Relaxed surfaces of Te5Sr6As2Mg2 (R-3m)

Miller indices refer to the conventional cell with roughly a = 4.6 Å, c = 80.9 Å. A slab's termination, or an adsorbate's site, needn't be the most stable one. Unless it was free, the lattice is the bulk crystal's, which may come from another functional.

A (1 0 -1 13) slab (8 As, 8 Mg, 24 Sr and 20 Te atoms), relaxed in r2SCAN+rVV10:
60
Lattice="4.595 0 0 -2.2975 31.936 0 0 0 27.5837" pbc="T T F"
Te 2.298 18.034 8.261
Te 2.298 22.798 8.315
Mg 0 12.13 8.4
Sr 0 20.416 8.401
Te 2.298 27.563 8.549
As 2.298 13.428 8.605
Sr 0 15.721 8.584
Sr 0 25.178 8.593
Te 0 0.392 8.784
Sr 0 29.939 8.827
Te 0 5.166 9.019
Sr 2.298 2.772 9.06
Sr 2.298 7.557 9.328
As 0 9.829 9.518
Mg 2.298 11.136 10.191
Mg 2.298 14.194 11.183
Sr 2.298 17.894 11.642
Te 0 20.274 11.635
As 0 15.582 11.727
Sr 2.298 22.653 11.676
Te 0 25.019 11.859
Sr 2.298 27.395 11.91
Sr 0 0.209 12.141
Te 0 29.765 12.096
Te 2.298 2.578 12.329
Sr 0 4.959 12.375
Te 2.298 7.317 12.586
Sr 0 9.699 12.671
As 2.298 12.006 12.75
Mg 0 13.366 13.298
Mg 0 16.421 14.285
As 2.298 17.781 14.833
Sr 0 20.088 14.913
Te 2.298 22.47 14.998
Sr 0 24.828 15.208
Te 2.298 27.209 15.254
Sr 0 29.578 15.442
Te 0 0.023 15.487
Sr 2.298 2.393 15.673
Te 0 4.769 15.725
Sr 2.298 7.134 15.908
Te 0 9.514 15.949
Sr 2.298 11.893 15.942
As 0 14.205 15.857
Mg 2.298 15.593 16.401
Mg 2.298 18.651 17.393
As 0 19.958 18.065
Sr 2.298 22.231 18.256
Sr 2.298 27.015 18.524
Te 0 24.621 18.564
Te 0 29.396 18.8
Sr 2.298 31.785 18.757
Te 2.298 2.224 19.035
Sr 0 4.61 18.99
Sr 0 14.066 19
As 2.298 16.359 18.979
Sr 0 9.371 19.183
Mg 0 17.657 19.184
Te 2.298 6.989 19.269
Te 2.298 11.753 19.322

A (1 0 -1 10) slab (12 As, 12 Mg, 36 Sr and 30 Te atoms), relaxed in r2SCAN+rVV10 with the first 34 atoms held:
90
Lattice="9.1901 0 0 0 29.975 0 0 0 26.1057" pbc="T T F"
Mg 2.298 4.749 11.135
Mg 6.893 4.749 11.135
Te 2.298 16.468 11.269
Te 6.893 16.468 11.269
Sr 0 18.819 11.588
Sr 4.595 18.819 11.588
Te 2.298 21.17 11.907
Te 6.893 21.17 11.907
Sr 0 23.521 12.226
Sr 4.595 23.521 12.226
Te 2.298 25.872 12.545
Te 6.893 25.872 12.545
Mg 2.298 7.616 12.679
Mg 6.893 7.616 12.679
Sr 0 28.222 12.864
Sr 4.595 28.222 12.864
Te 2.298 0.597 13.184
Te 6.893 0.597 13.184
Sr 0 2.947 13.503
Sr 4.595 2.947 13.503
As 0 8.91 13.519
As 4.595 8.91 13.519
As 2.298 5.216 13.863
As 6.893 5.216 13.863
Sr 2.298 11.179 13.879
Sr 6.893 11.179 13.879
Te 0 13.529 14.198
Te 4.595 13.529 14.198
Sr 2.298 15.879 14.518
Sr 6.893 15.879 14.518
Mg 0 6.51 14.703
Mg 4.595 6.51 14.703
Te 0 18.229 14.837
Te 4.595 18.229 14.837
Te 0.006 14.944 7.492
Sr 2.094 17.201 8.084
Sr 7.096 17.191 8.083
Te 4.599 19.319 8.192
Te 9.184 19.572 8.267
Sr 2.331 21.783 8.723
Sr 6.856 21.789 8.694
Te 4.596 24.123 8.869
Te 9.186 24.105 8.875
Sr 2.287 26.458 9.335
Sr 6.901 26.461 9.336
Te 0 28.836 9.52
Te 4.594 28.828 9.519
Mg 0 5.976 9.588
Mg 4.595 5.974 9.585
Sr 2.299 1.227 9.984
Sr 6.891 1.226 9.984
As 2.296 7.234 10.004
As 6.894 7.234 10.004
As 0 3.513 10.362
As 4.595 3.513 10.361
Sr 0 9.503 10.416
Sr 4.595 9.477 10.42
Te 2.323 11.764 10.554
Te 6.867 11.763 10.552
Sr -0.001 14.071 10.639
Sr 4.596 14.011 11.038
Sr 6.891 20.745 15.091
Sr 2.298 20.674 15.488
Te 4.618 23.028 15.539
Te 9.167 23.026 15.538
Sr 2.297 25.358 15.78
Sr 6.893 25.382 15.777
Mg 0.009 9.389 16.145
Mg 4.587 9.385 16.144
Te 0.005 27.687 16.208
Te 4.59 27.686 16.209
Sr 2.298 0.048 16.4
Sr 6.892 0.045 16.4
Te 0 2.339 16.871
Te 4.595 2.339 16.871
Sr 2.298 4.634 16.948
Sr 6.893 4.633 16.948
As 2.301 10.606 16.988
As 6.891 10.6 16.983
As 0 6.905 17.361
As 4.596 6.901 17.362
Sr 4.633 12.806 17.389
Sr 9.154 12.818 17.362
Mg 6.892 8.147 17.753
Mg 2.299 8.154 17.759
Te 2.305 15.045 17.83
Te 6.887 15.303 17.906
Sr 0.206 17.425 18.01
Sr 4.389 17.436 18.011
Te 2.291 19.692 18.603

A (1 0 -1 16) slab (8 As, 8 Mg, 24 Sr and 20 Te atoms), relaxed in r2SCAN+rVV10 with the first 28 atoms held:
60
Lattice="4.595 0 0 0 34.2489 0 0 0 26.7875" pbc="T T F"
Sr 0 9.361 10.945
Te 2.298 6.996 11.122
Sr 0 4.631 11.299
Mg 0 13.096 11.376
Te 2.298 2.265 11.477
Sr 0 34.149 11.654
Te 2.298 31.783 11.832
Sr 0 29.417 12.01
Te 2.298 27.052 12.188
Mg 0 16.221 12.289
Sr 0 24.686 12.365
Te 2.298 22.321 12.543
Sr 0 19.956 12.72
As 2.298 17.662 12.841
As 0 14.121 13.946
Sr 2.298 11.827 14.068
Te 0 9.462 14.245
Sr 2.298 7.097 14.422
Mg 2.298 15.562 14.499
Te 0 4.731 14.6
Sr 2.298 2.366 14.778
Te 0 0 14.955
Sr 2.298 31.883 15.133
Te 0 29.518 15.311
Mg 2.298 18.687 15.412
Sr 2.298 27.152 15.489
Te 0 24.787 15.666
Sr 2.298 22.422 15.843
Te 0 4.47 7.923
Sr 2.298 6.911 7.856
As 0 9.225 7.869
Sr 2.298 2.111 8.21
Te 0 33.959 8.275
Mg 2.298 10.379 8.354
Te 0 29.229 8.623
Sr 2.298 31.613 8.573
Sr 2.298 26.904 8.932
Te 0 24.528 8.971
Te 0 19.875 9.316
Sr 2.298 22.237 9.282
Mg 2.298 14.064 9.584
Sr 2.298 17.646 9.687
As 0 15.332 9.759
As 2.298 11.774 10.785
As 0 20.009 16.002
As 2.298 16.451 17.029
Sr 0 14.136 17.1
Mg 0 17.719 17.204
Sr 0 9.546 17.506
Te 2.298 11.908 17.471
Te 2.298 7.255 17.817
Sr 0 4.879 17.855
Sr 0 0.17 18.215
Te 2.298 2.554 18.164
Mg 0 21.404 18.433
Te 2.298 32.073 18.513
Sr 0 29.671 18.578
As 2.298 22.558 18.918
Sr 0 24.872 18.932
Te 2.298 27.313 18.864
